Relaxed surfaces of Cr7AlO12 (P3)

Miller indices refer to the conventional cell with roughly a = 4.9 Å, c = 18.3 Å. A slab's termination, or an adsorbate's site, needn't be the most stable one. Unless it was free, the lattice is the bulk crystal's, which may come from another functional.

A (0001) slab (2 Al, 14 Cr and 24 O atoms), relaxed in r2SCAN+U with the first 21 atoms held:
40
Lattice="4.9079 0 0 -2.454 4.2504 0 0 0 32.1843" pbc="T T F"
Cr 0 0 11.619
Cr 0 2.834 11.591
O 0.73 1.368 12.789
O -1.634 2.934 12.789
O 0.904 4.198 12.789
Cr 2.454 1.417 13.727
Cr 0 0 14.135
O 1.695 0.124 15.082
O 3.953 1.406 15.082
O 1.713 2.72 15.082
Cr 0 2.834 16.027
Cr 2.454 1.417 16.419
O 0.709 1.514 17.373
O -1.497 2.879 17.373
O 0.788 4.107 17.373
Al 0 0 18.193
Al 0 2.834 18.686
O -0.71 1.32 19.507
O 1.666 2.975 19.507
O -0.955 4.205 19.507
Cr 2.454 1.417 20.463
Cr 0 2.834 7.666
O 3.285 0.103 8.135
O 0.901 1.354 8.135
O 3.176 2.793 8.135
Cr 0 0 9.158
Cr 2.454 1.417 9.376
O -0.768 1.379 10.432
O 1.644 2.896 10.432
O -0.876 4.226 10.432
Cr 0 0 20.848
O 3.204 0.09 21.806
O 0.93 1.431 21.806
O 3.228 2.73 21.806
Cr 0 2.834 22.869
Cr 2.454 1.417 23.08
O -0.813 1.515 24.105
O 1.549 2.788 24.105
O -0.735 4.197 24.105
Cr 0 0 24.589

A (0001) slab (2 Al, 14 Cr and 24 O atoms), relaxed in r2SCAN+U with the first 21 atoms held:
40
Lattice="4.9079 0 0 -2.454 4.2504 0 0 0 32.1833" pbc="T T F"
Al 0 2.834 11.691
O -0.71 1.32 12.511
O 1.666 2.975 12.511
O -0.955 4.205 12.511
Cr 2.454 1.417 13.468
Cr 0 0 13.855
O 3.205 0.117 14.81
O 0.953 1.417 14.81
O 3.204 2.717 14.81
Cr 0 2.834 15.771
Cr 2.454 1.417 16.147
O -0.742 1.526 17.101
O 1.504 2.845 17.101
O -0.762 4.13 17.101
Cr 0 0 18.049
Cr 0 2.834 18.457
O 3.357 0.051 19.396
O 0.819 1.317 19.396
O 3.185 2.882 19.396
Cr 0 0 20.564
Cr 2.454 1.417 20.593
Cr 0 0 7.592
O 1.723 0.06 8.067
O 3.995 1.462 8.067
O 1.645 2.729 8.067
Cr 0 2.834 9.08
Cr 2.454 1.417 9.317
O 0.728 1.502 10.371
O -1.518 2.869 10.371
O 0.789 4.13 10.371
Al 0 0 11.202
O 1.578 0.024 21.752
O 4.098 1.354 21.752
O 1.686 2.871 21.752
Cr 0 2.834 22.808
Cr 0 0 23.026
O 0.722 1.457 24.049
O -1.553 2.896 24.049
O 0.831 4.147 24.049
Cr 2.454 1.417 24.519

A (10-12) slab (6 Al, 42 Cr and 72 O atoms), relaxed in r2SCAN+U with the first 46 atoms held:
120
Lattice="4.9079 0 0 0 20.1887 0 0 0 26.362" pbc="T T F"
O 0.819 11.449 10.995
Cr 0 15.273 11.099
O 4.149 19.088 11.171
O 1.692 8.762 11.333
Cr 2.454 12.577 11.409
O 3.274 16.401 11.512
Cr 0 9.673 11.623
O 0.75 6.089 11.65
O 1.744 3.416 11.949
Cr 2.454 7.01 11.949
O 4.109 13.612 11.927
O 3.357 10.916 12.144
Cr 0 4.325 12.264
O 0.788 0.865 12.378
O 3.958 8.221 12.498
Al 2.454 1.669 12.594
Cr 0 11.954 12.682
O 1.713 18.391 12.671
O 3.407 5.541 12.829
O 0.73 15.742 12.932
Cr 0 19.296 12.967
Cr 2.454 9.446 13.08
O 3.952 2.841 13.188
O 1.597 13.03 13.181
Cr 2.454 16.613 13.283
Cr 0 6.754 13.392
O 0.731 10.318 13.431
O 3.411 0.348 13.492
Cr 2.454 4.079 13.712
O 1.712 7.665 13.695
Cr 0 14.105 13.681
O 3.953 17.838 13.863
O 0.751 4.994 14.008
Al 0 1.52 14.086
O 3.358 15.144 14.22
O 1.666 2.323 14.303
O 4.109 12.447 14.436
Cr 2.454 19.056 14.417
Cr 0 16.387 14.74
O 0.709 19.962 14.73
O 3.273 9.659 14.85
Cr 2.454 13.483 14.954
O 1.695 17.298 15.027
O 4.146 6.973 15.188
Cr 0 10.787 15.264
O 0.82 14.612 15.367
O 3.389 13.163 7.213
O 4.188 10.477 7.488
O 3.253 7.804 7.816
Cr 2.641 11.445 7.822
Cr 0.029 14.17 7.808
Cr 4.843 8.774 8.129
O 1.595 15.237 8.059
O 4.199 5.106 8.177
O 0.968 12.606 8.246
Cr 2.588 6.093 8.468
O 3.281 2.604 8.603
O 1.548 9.965 8.556
Cr 2.476 13.704 8.83
O 4.163 20.166 8.839
Al 4.785 3.489 8.913
O 0.982 7.287 8.889
O 3.156 17.597 9.131
Cr 2.562 0.916 9.161
Cr 0.053 11.153 9.192
O 1.492 4.6 9.28
O 4.047 14.807 9.333
Cr 2.455 8.508 9.488
Cr 4.804 18.453 9.488
O 0.956 2.141 9.574
O 3.237 12.048 9.58
Cr 2.424 15.939 9.725
Cr 0.026 5.865 9.833
O 4.193 9.408 9.829
O 1.498 19.624 9.95
Al 2.432 3.293 10.203
O 3.215 6.769 10.157
O 0.877 16.928 10.32
Cr 0.016 0.652 10.522
O 4.094 4.128 10.519
O 1.648 14.224 10.561
O 3.153 1.539 10.888
Cr 2.439 18.168 10.868
O 3.207 4.302 15.506
Cr 2.442 7.893 15.497
O 4.215 1.662 15.795
Cr 0.025 5.216 15.847
O 1.647 11.836 15.804
O 0.877 9.131 16.046
Cr 2.445 2.553 16.162
O 3.282 19.263 16.158
O 1.509 6.432 16.413
O 4.191 16.64 16.528
Al 0.035 20.096 16.476
Cr 2.424 10.122 16.64
O 0.961 3.762 16.761
O 3.231 14.018 16.784
Cr 2.456 17.525 16.841
Cr 4.806 7.601 16.874
O 4.045 11.257 17.031
O 1.511 1.06 17.106
Cr 2.562 4.942 17.202
O 3.161 8.463 17.232
Cr 0.049 14.91 17.173
O 0.991 18.796 17.401
Cr 4.811 2.279 17.524
O 4.166 5.886 17.531
Cr 2.473 12.361 17.536
O 3.22 3.233 17.844
O 1.53 16.105 17.804
Al 2.593 19.9 17.764
O 4.095 0.591 18.08
O 0.966 13.46 18.122
Cr 4.82 17.314 18.218
O 1.593 10.828 18.306
Cr 2.634 14.628 18.539
O 3.197 18.282 18.494
Cr 0.027 11.896 18.556
O 4.176 15.61 18.869
O 3.388 12.91 19.149

A (10-13) slab (6 Al, 42 Cr and 72 O atoms, net moment 2 μB), relaxed in r2SCAN+U with the first 42 atoms held:
120
Lattice="4.9079 0 0 2.454 22.3139 0 0 0 24.5217" pbc="T T F"
O 5.639 17.171 10.406
O 6.505 19.885 10.628
O 3.184 0.285 10.851
O 4.167 2.94 11.052
O 3.242 5.613 11.223
O 4.198 8.2 11.241
Cr 4.908 1.083 11.347
Cr 4.908 20.858 11.306
O 3.204 10.884 11.409
Cr 2.454 3.781 11.499
Al 4.908 6.368 11.574
O 4.146 13.572 11.558
Cr 2.454 9.04 11.709
O 3.273 16.277 11.69
O 4.109 19.094 11.763
Cr 4.908 11.74 11.862
Cr 2.454 14.419 12.001
O 3.358 21.788 12.017
O 1.499 2.189 12.13
O 0.957 4.911 12.231
Cr 4.908 17.316 12.292
O 1.498 7.42 12.362
O 5.861 10.141 12.476
Cr 2.454 20.025 12.452
O 1.504 12.838 12.613
Cr 2.454 0.609 12.743
O 5.811 15.553 12.729
Cr 4.908 3.293 12.886
Al 2.454 5.963 13.019
O 6.563 18.247 12.981
Cr 4.908 8.548 13.093
O 5.728 21.065 13.054
O 4.149 1.456 13.183
Cr 2.454 11.239 13.24
O 3.163 4.131 13.351
O 4.12 6.717 13.371
Cr 4.908 13.944 13.397
Cr 2.454 16.483 13.439
O 3.205 9.398 13.542
O 4.166 12.084 13.696
O 3.185 14.742 13.894
O 4.051 17.456 14.116
O 1.598 0.017 7.236
O 0.716 2.583 7.437
O 1.674 5.277 7.589
Cr 0.192 0.742 7.796
O 5.73 7.957 7.813
O 1.726 10.521 7.826
Cr 2.335 3.468 7.938
O 5.695 13.269 7.937
Cr 5.003 6.193 8.068
O 6.605 15.985 8.083
Al 2.322 8.794 8.27
Cr 5.03 11.464 8.28
O 5.796 18.712 8.256
O 6.551 21.556 8.278
O 3.387 1.841 8.395
Cr 2.37 14.194 8.416
O 3.938 4.572 8.55
Cr 5.046 16.9 8.56
O 3.398 7.334 8.681
O 3.936 9.829 8.813
O 3.42 12.574 8.9
Cr 2.382 19.818 8.89
Cr 2.509 0.145 8.974
O 3.979 15.296 9.03
O 3.378 18.024 9.142
Cr 4.866 2.967 9.196
Cr 2.46 5.684 9.348
O 0.802 1.127 9.547
Al 4.878 8.377 9.496
O 4.107 20.687 9.497
Cr 2.473 10.991 9.578
O 1.682 3.839 9.701
Cr 4.898 13.682 9.695
Cr 2.491 16.398 9.847
O 5.605 6.51 9.87
Cr 4.903 18.926 9.918
O 1.632 9.15 9.956
O 5.664 11.84 10.055
O 1.727 14.526 10.198
O 3.194 20.166 14.358
O 1.727 0.491 14.542
O 0.828 3.17 14.634
O 1.755 5.807 14.723
Cr 2.444 18.415 14.838
O 5.667 8.471 14.899
Cr 4.948 20.95 14.903
Cr 4.904 1.326 15.012
O 1.687 11.172 15.041
Al 2.489 3.944 15.096
Cr 4.897 6.628 15.245
O 5.752 13.901 15.154
O 6.558 16.645 15.265
Cr 2.481 9.331 15.405
Cr 4.899 12.065 15.563
O 5.838 19.332 15.612
Cr 2.553 14.871 15.711
O 6.422 22.062 15.712
O 3.439 2.492 15.776
O 3.964 4.978 15.909
Cr 4.813 17.543 15.868
O 3.412 7.725 16.044
O 3.976 10.444 16.187
Cr 2.589 20.462 16.188
Cr 2.354 0.865 16.318
Al 5.044 3.523 16.32
O 3.356 13.18 16.337
Cr 2.355 6.116 16.528
O 4.042 15.857 16.499
O 3.331 18.652 16.505
Cr 5.019 8.817 16.676
O 4.147 21.386 16.667
O 0.74 1.797 16.762
O 1.636 4.35 16.782
Cr 2.357 11.531 16.805
Cr 5.065 14.266 16.899
O 5.678 7.014 17.012
O 1.699 9.716 17.167
O 5.703 12.451 17.323

A (10-11) slab (6 Al, 42 Cr and 72 O atoms), relaxed in r2SCAN+U with the first 45 atoms held:
120
Lattice="4.9079 0 0 2.454 18.7986 0 0 0 26.8334" pbc="T T F"
Cr 4.908 8.225 11.311
O 5.727 13.92 11.28
O 3.205 9.181 11.413
O 4.167 2.26 11.497
Cr 2.454 15.108 11.454
Cr 2.454 3.206 11.6
O 4.109 16.228 11.749
O 0.957 4.528 11.86
Al 2.454 5.796 12.202
O 4.12 6.628 12.249
O 1.692 11.359 12.162
Cr 4.908 12.31 12.259
O 5.638 18.519 12.296
Cr 4.908 0.645 12.46
O 3.357 13.633 12.514
O 1.499 1.963 12.777
Cr 4.908 14.76 12.828
O 5.658 8.808 13.021
Cr 4.908 3.268 13.069
Cr 2.454 9.771 13.124
O 6.505 15.915 13.096
O 3.163 4.219 13.19
O 3.958 11.069 13.414
Cr 4.908 17.07 13.364
Cr 2.454 12.387 13.731
O 3.358 18.198 13.679
Cr 2.454 0.723 13.933
O 1.744 6.253 13.861
O 5.639 13.312 13.896
O 4.149 1.673 14.027
Cr 4.908 7.207 13.984
O 3.407 8.514 14.287
O 4.109 15.603 14.443
Cr 4.908 9.817 14.589
O 1.712 10.77 14.699
Cr 2.454 16.722 14.738
O 0.788 3.844 14.804
Al 2.454 4.675 14.85
O 5.728 17.912 14.91
O 3.952 5.945 15.191
O 3.273 12.959 15.421
Cr 2.454 7.264 15.451
O 1.713 1.299 15.637
O 5.658 8.22 15.553
Cr 4.908 14.147 15.594
O 3.389 14.844 7.223
O 1.808 3.264 7.339
Cr 5.071 4.074 7.634
O 3.763 5.496 7.615
Cr 4.932 15.94 7.597
O 6.504 17.048 7.616
O 4.193 12.28 8.039
O 1.411 7.666 8.093
O 0.738 0.798 8.195
Cr 2.637 13.266 8.178
Al 4.937 6.705 8.316
Cr 2.392 1.679 8.364
O 5.875 14.513 8.351
O 4.005 2.925 8.625
Cr 2.475 15.693 8.69
Cr 2.598 4.296 8.86
O 3.215 9.776 8.886
Cr 4.836 10.723 9.009
O 4.048 16.894 8.959
O 0.818 5.148 9.067
Cr 2.424 18.058 9.091
O 6.453 11.993 9.204
O 3.347 0.381 9.497
Cr 4.96 13.269 9.572
Cr 2.366 8.2 9.687
Cr 4.941 1.661 9.809
O 4.11 7.167 9.789
O 3.232 14.238 9.769
O 1.736 2.688 9.854
O 5.834 9.484 10.144
O 6.557 16.577 10.277
Cr 2.465 10.736 10.421
O 4.195 11.708 10.551
Cr 4.914 17.702 10.605
O 0.799 0.067 10.741
O 3.282 4.783 10.662
Al 4.912 5.648 10.792
O 1.474 6.88 11.028
Cr 4.94 2.23 15.744
O 6.553 15.266 15.903
O 3.449 3.592 16.026
Al 4.907 4.823 16.257
O 4.125 10.374 16.295
O 1.627 5.692 16.399
Cr 2.423 11.364 16.408
O 3.224 17.583 16.426
Cr 4.936 18.558 16.609
O 5.772 12.66 16.701
O 4.026 0.995 16.93
Cr 2.414 13.772 17.078
O 3.158 7.799 17.206
O 4.039 14.939 17.23
O 0.818 3.305 17.265
Cr 4.879 8.817 17.275
Cr 2.577 2.292 17.37
Cr 2.464 16.132 17.502
O 1.479 10.093 17.601
Cr 4.781 11.355 17.815
O 5.867 17.314 17.835
O 4.096 5.335 17.987
O 3.148 12.255 18.001
Cr 2.632 18.553 18.03
O 1.75 0.718 18.167
Cr 2.314 6.196 18.197
O 5.804 7.563 18.464
O 6.491 14.776 18.562
Cr 4.924 15.889 18.594
Al 4.901 3.776 18.736
Cr 2.508 8.818 18.696
O 4.119 9.778 18.808
O 3.512 2.829 18.966
O 3.375 16.973 18.976
O 1.154 4.985 19.444
Cr 4.743 6.395 19.431
O 3.114 7.24 19.716
